Relaxed structures from a DFT study of randomly placed C atoms on Si sites in CoSi2 (Fm-3m); 5.8 per 100 lattice sites, or 9% of the Si sites

They can include metastable forms, forms that only their symmetry keeps from distorting, and reference structures, such as a clean host or a free molecule. Many lattices were held, and may come from another functional. Learned potentials proposed many of the starting structures, and made any amorphous part.

A periodic cell (12 C, 69 Co and 126 Si atoms), relaxed in PBEsol with the lattice free:
207
Lattice="7.8493 7.7814 -5.3347 -10.549 7.9715 -2.5066 -0.2255 7.8714 13.1344" pbc="T T T"
Si -1.32 14.359 -6.591
Si -4.097 14.5 -6.562
Co 0.341 10.921 -5.751
Co -2.771 13.189 -5.264
Co 4.889 10.121 -5.143
Si 1.264 9.335 -4.326
Si 6.664 9.078 -4.105
Si -1.396 11.855 -4.037
Si 1.2 14.338 -3.992
Si -4.052 14.524 -3.965
Si -3.975 9.205 -3.904
Si -1.279 9.288 -3.95
Si 3.679 11.609 -3.926
Si -6.646 11.849 -3.906
Si -4.043 11.836 -3.918
Si -1.455 14.499 -3.887
C 3.554 9.513 -3.784
Si 1.137 11.825 -3.842
Co 4.853 8.193 -3.176
Co 2.614 5.262 -2.69
Co -2.646 10.523 -2.653
Co -5.382 7.908 -2.641
Co 0.3 8.245 -2.593
Co -0.149 13.128 -2.603
Co -5.364 13.222 -2.633
Co -2.803 15.896 -2.611
Co 2.176 10.256 -2.524
Co -8.006 10.649 -2.507
Si 3.782 9.131 -1.5
Si 3.922 6.65 -1.439
Si 6.317 9.142 -1.441
C 0.76 9.682 -1.418
Si 1.267 4.064 -1.29
Si -4.066 6.533 -1.27
Si -1.248 6.676 -1.326
Si -4.015 9.207 -1.298
Si -1.418 9.182 -1.311
Si -6.655 9.266 -1.274
Si -4.047 11.817 -1.342
Si 1.124 11.822 -1.253
Si -1.473 14.475 -1.309
Si -4.063 14.551 -1.326
Si -1.373 4.002 -1.211
Si -6.604 6.738 -1.192
Si 1.414 6.718 -1.23
Si -9.256 9.284 -1.202
Si 3.745 11.657 -1.207
Si -6.655 11.903 -1.211
Si -1.488 11.886 -1.246
Si -6.6 14.36 -1.168
Si 1.174 14.388 -1.248
Si -1.406 17.113 -1.218
Si -3.858 17.257 -1.177
Co -5.591 16.146 -0.299
Co -5.57 4.948 -0.225
Co -2.702 7.819 0.039
Co -0.122 10.448 0.002
Co -5.338 10.529 0.04
Co -2.856 13.206 0.032
Co 0.014 5.403 0.104
Co -7.957 7.947 0.088
Co 2.484 13.009 0.123
Co -0.151 15.716 0.078
Co 3.032 8.073 0.315
Co 4.799 10.043 0.307
Co -7.794 13.434 0.441
Co -2.524 18.673 0.412
C -6.425 14.834 1.005
Si 1.265 9.16 1.142
Si -4.265 14.595 1.155
Si -1.429 3.939 1.296
Si -4.074 6.476 1.304
Si -4.047 9.16 1.328
Si 6.354 11.69 1.325
Si -1.496 11.846 1.321
Si -4.151 17.137 1.331
Si 1.136 17.052 1.301
Si 1.301 4.021 1.409
Si 1.362 6.686 1.432
Si -6.659 9.222 1.419
Si -1.449 9.197 1.379
Si -9.256 9.317 1.402
Si -6.672 11.729 1.368
Si 1.089 11.769 1.427
Si -4.154 11.948 1.369
Si -1.516 14.413 1.374
Si 1.211 14.444 1.39
Si 3.768 14.44 1.381
Si -1.529 16.908 1.376
Si -1.375 6.604 1.462
Si 3.616 11.565 1.492
Si -9.315 11.929 1.459
C 3.447 9.42 1.674
Co -5.832 13.576 2.389
Co -2.489 20.428 2.521
Co -0.088 2.661 2.632
Co -7.612 15.263 2.612
Co -2.971 15.71 2.649
Co -0.703 18.667 2.572
Co -2.791 5.142 2.693
Co -5.338 7.813 2.675
Co -2.84 10.561 2.65
Co 5.016 12.976 2.658
Co -0.152 13.184 2.682
Co -7.98 10.622 2.79
Co 2.63 16.068 2.845
Co 0.131 8.183 2.881
Co 2.059 10.18 2.974
Si 0.844 17.191 3.742
C -2.109 19.103 3.789
Si 3.703 8.984 3.858
Si -1.6 9.2 3.929
Si -4.132 11.83 3.938
Si -6.65 12.037 3.95
Si 6.578 14.226 3.883
Si -4.226 14.346 3.947
Si 3.733 14.357 3.946
Si -4.242 19.605 3.942
Si -1.436 3.89 4.04
Si 1.114 6.547 4.031
Si -1.435 6.572 3.996
Si -6.681 9.161 3.976
Si -4.112 9.182 3.981
Si 6.212 11.634 3.963
Si 3.631 11.697 4.028
Si -1.407 11.753 3.985
Si 1.081 11.921 4.004
C -6.606 14.271 3.996
Si -1.525 14.454 3.968
Si 1.176 14.527 3.977
Si -1.64 17.033 3.951
Si -4.054 6.521 4.064
Si -6.798 16.872 4.148
Si -4.308 16.871 4.077
C 1.581 8.675 4.213
Si -9.184 11.967 4.175
Co 2.708 18.092 4.679
Co 0.243 10.034 4.876
Co 5.23 15.535 5.11
Co -0.163 15.868 5.24
Co -2.941 18.333 5.229
Co -2.855 23.496 5.201
Co 4.917 10.243 5.265
Co -5.475 10.591 5.269
Co -2.776 13.062 5.266
Co 2.389 13.085 5.345
Co -0.132 5.224 5.389
Co -2.711 7.894 5.354
Co -7.563 13.538 5.467
Co -5.747 15.255 5.49
Co 0.138 20.667 5.558
C 1.495 19.331 6.074
Si 3.855 16.913 6.177
Si 1.349 8.856 6.325
Si 1.319 17.174 6.322
C -8.924 12.211 6.385
Si -4.084 9.252 6.477
Si 6.403 14.156 6.46
Si 3.774 14.403 6.527
Si -1.436 14.483 6.548
Si -1.724 19.752 6.508
Si 1.289 6.485 6.641
Si -1.313 9.184 6.643
Si 1.068 11.619 6.582
Si 3.59 11.556 6.612
Si -6.867 11.761 6.601
Si -4.154 11.855 6.61
Si -3.942 14.443 6.602
Si 1.173 14.535 6.615
Si -4.206 16.99 6.623
Si -1.45 17.173 6.582
Si -4.271 19.642 6.613
Si -1.452 6.553 6.685
Si -1.553 11.775 6.658
Si -9.288 14.233 6.688
Si -6.756 16.912 6.679
C -7.025 14.797 6.949
Co -5.717 13.443 7.605
Co -8.449 15.973 7.746
Co 4.988 12.924 7.763
Co -0.166 13.114 7.864
Co -2.736 15.81 7.913
Co 2.747 16.059 7.948
Co -5.557 18.316 7.906
Co 2.155 10.052 8.055
Co -2.953 10.383 8.053
Co 0.27 8.044 8.175
Si -4.162 12.08 9.041
Si 3.702 14.251 9.045
Si 3.614 11.638 9.145
Si -1.417 9.172 9.225
Si 1.056 11.73 9.229
Si -6.708 11.893 9.156
Si -1.555 11.88 9.245
Si -6.936 14.528 9.167
Si 1.154 14.546 9.161
Si -4.191 14.562 9.185
Si -9.386 14.291 9.313
Si -1.437 14.504 9.258
Si -6.962 17.154 9.269
C -3.76 8.989 9.384
C 0.847 9.415 9.537
Co -2.894 13.207 10.541
Co -0.304 10.57 10.585
Si -4.21 11.712 11.717
Si 1.032 9.226 11.797
Si -1.523 9.199 11.877

A periodic cell (12 C, 69 Co and 126 Si atoms), relaxed in PBEsol with the lattice free:
207
Lattice="10.443 -2.6204 7.7937 2.6163 13.1237 -0.0001 -5.3222 2.6427 13.1313" pbc="T T T"
Co 2.005 7.295 0.543
Si 1.248 1.156 1.169
Si 1.241 3.881 1.312
Si 1.402 9.37 1.332
C 4.063 12.25 1.53
C 0.974 6.223 1.609
Co 2.966 10.778 2.349
Co 2.514 5.377 2.417
Co 2.381 0.37 2.937
Co 0.338 2.325 2.901
Si 4.159 1.461 3.797
Si 3.874 3.98 3.763
Si 3.912 6.643 3.808
Si 6.493 6.7 3.842
Si 6.529 9.303 3.759
Si 1.277 4.129 3.895
Si 1.403 9.211 3.868
Si 4.024 9.278 3.916
Si 1.334 11.758 3.858
Si -1.296 1.19 4.033
Si 1.359 6.63 3.983
Si 6.474 11.923 4.028
Si 4.026 11.771 4.073
C 1.03 1.068 4.262
Co 2.38 2.424 4.81
Co 5.194 5.253 5.081
Co 5.26 0.163 5.225
Co 7.857 2.785 5.226
Co -0.035 10.427 5.152
Co -0.001 5.336 5.283
Co 2.736 7.956 5.252
Co 2.624 12.93 5.326
Co 7.638 8.376 5.451
Co 5.587 10.216 5.608
Si 6.497 6.631 6.321
Si 3.84 3.922 6.408
Si 9.464 9.419 6.374
Si 6.597 -1.211 6.478
Si 1.238 1.288 6.483
Si 3.786 1.385 6.479
Si 9.141 1.361 6.501
Si 1.266 3.845 6.478
Si 9.081 6.738 6.478
Si 1.283 9.163 6.461
Si 6.551 12.027 6.532
Si -1.34 1.235 6.587
Si 6.591 1.402 6.571
Si -1.315 3.935 6.584
Si 6.491 4.049 6.555
Si 9.079 4.153 6.554
Si 3.951 6.5 6.566
Si -1.291 6.624 6.645
Si 1.3 6.661 6.607
Si 1.286 11.652 6.644
Si 4.047 9.031 6.724
Si 3.883 11.59 6.676
C 6.338 8.896 6.861
Co 7.685 10.303 7.391
Co 10.596 7.999 7.677
Co 5.153 2.666 7.794
Co 2.554 5.202 7.8
Co 2.478 -0.026 7.859
Co 7.963 -0.03 7.894
Co -0.042 2.553 7.914
Co 10.473 2.786 7.883
Co 0.058 13.028 7.947
Co 7.549 5.645 8.039
Co 5.6 7.496 8.148
Co 2.376 10.091 8.221
Co 0.303 8.189 8.265
Si 9.347 6.606 9.015
Si 9.105 9.161 8.987
Si 6.585 9.273 9.015
Si 11.837 9.312 9.015
Si 6.545 11.786 9.029
Si 3.842 1.332 9.139
Si 6.499 1.333 9.12
Si 9.007 4.056 9.107
Si -1.358 11.822 9.119
Si 9.095 11.777 9.05
Si 9.162 1.371 9.187
Si 1.272 3.869 9.155
Si 3.834 3.888 9.177
Si 6.412 4.008 9.197
Si 1.237 6.353 9.231
Si 3.833 6.503 9.189
Si 4.101 8.981 9.171
Si 9.202 -1.271 9.285
Si -1.319 1.23 9.3
Si 1.223 1.214 9.295
Si -1.342 3.858 9.308
Si -1.259 6.596 9.259
Si -1.409 9.282 9.275
Si 1.286 11.74 9.348
Si 3.815 11.77 9.271
C 6.258 6.194 9.442
C 0.943 9.533 9.575
Co 7.6 7.553 10.027
Co 2.276 8.156 10.142
Co 10.644 5.192 10.234
Co 5.184 -0.048 10.387
Co 7.813 2.669 10.446
Co -2.757 7.851 10.448
Co 10.409 10.445 10.352
Co 5.255 10.475 10.354
Co 2.512 2.633 10.528
Co -2.842 2.388 10.634
Co 5.05 5.216 10.58
Co -0.256 10.705 10.685
Co 0.164 4.986 10.826
Co 2.749 12.95 10.976
C 4.17 11.591 11.508
Si 9.099 6.51 11.603
Si 6.506 9.048 11.625
Si 9.069 9.095 11.617
Si -1.577 12.314 11.633
Si 3.836 1.221 11.732
Si 6.47 1.305 11.746
C 1.465 3.739 11.728
Si -4.08 3.984 11.672
Si 9.144 3.994 11.728
Si 6.452 6.526 11.737
Si 1.239 6.741 11.716
Si 3.816 9.301 11.666
Si 1.248 9.412 11.72
Si 6.451 11.779 11.706
Si 9.132 11.781 11.717
C -1.27 14.203 11.657
Si 9.169 1.297 11.754
Si -1.488 3.884 11.836
Si 6.461 3.905 11.837
Si 3.676 6.537 11.776
Si -1.373 6.574 11.779
Si 1.199 1.591 11.93
Si 3.729 3.932 11.866
Si -1.581 9.264 11.886
Si -1.339 1.405 12.005
Si 0.96 12.02 11.966
Co 2.773 10.971 12.827
Co 4.833 12.929 12.869
Co -2.236 15.286 12.904
Co 7.848 -0.021 13.028
Co -2.839 5.254 13.039
Co 5.016 7.891 12.974
Co -0.023 8.032 13.011
Co 7.766 10.403 12.968
Co 5.063 2.578 13.119
Co 2.111 5.036 13.121
Co 7.839 5.306 13.106
Co 0.273 3.152 13.274
Co -0.442 13.61 13.408
Si -1.526 11.7 14.228
Si 3.807 1.161 14.308
Si 6.563 1.328 14.348
Si -1.364 6.6 14.315
Si 3.741 6.582 14.347
Si 6.418 6.604 14.327
Si 1.244 6.786 14.345
Si 6.368 9.191 14.299
Si 9.115 9.155 14.318
Si 3.836 9.339 14.297
Si 1.308 9.419 14.27
Si 6.436 11.749 14.269
Si 9.155 11.713 14.305
Si 3.694 3.889 14.444
Si 6.47 3.931 14.382
Si -1.54 4.049 14.444
Si -1.299 9.222 14.389
Si 1.187 12.065 14.358
Si 1.331 1.488 14.484
Si 9.122 6.61 14.481
Si -1.503 1.629 14.579
Si 3.835 11.903 14.574
C 1.636 3.705 14.688
Co 0.276 5.017 15.293
Co 5.219 -0.057 15.55
Co 5.064 5.284 15.628
Co -0.061 10.642 15.587
Co 2.51 8.075 15.657
Co 2.474 13.358 15.705
Co 7.878 2.652 15.771
Co 7.603 8.032 15.763
Co 5.179 10.482 15.84
Co 2.9 2.344 16.08
C 6.078 8.859 16.61
C 4.188 1.057 16.737
Si 6.473 1.229 16.931
Si 1.208 6.594 16.892
Si 6.367 6.582 16.934
Si 9.011 11.68 16.939
Si 6.487 11.972 16.883
Si 6.375 3.883 16.955
Si 1.371 3.973 16.972
Si 3.812 6.726 16.963
Si 3.865 12.007 17.043
Si 1.129 1.442 17.075
Si 3.853 4.151 17.08
Si 3.681 9.39 17.073
Co 7.091 9.957 17.679
Co 4.797 2.366 18.049
Co 5.464 13.537 18.094
Co 5.175 8.117 18.214
Si 6.627 11.753 19.331
Si 6.317 3.971 19.547
Si 6.359 6.59 19.47
Si 6.54 9.072 19.791
Si 3.969 1.209 19.855
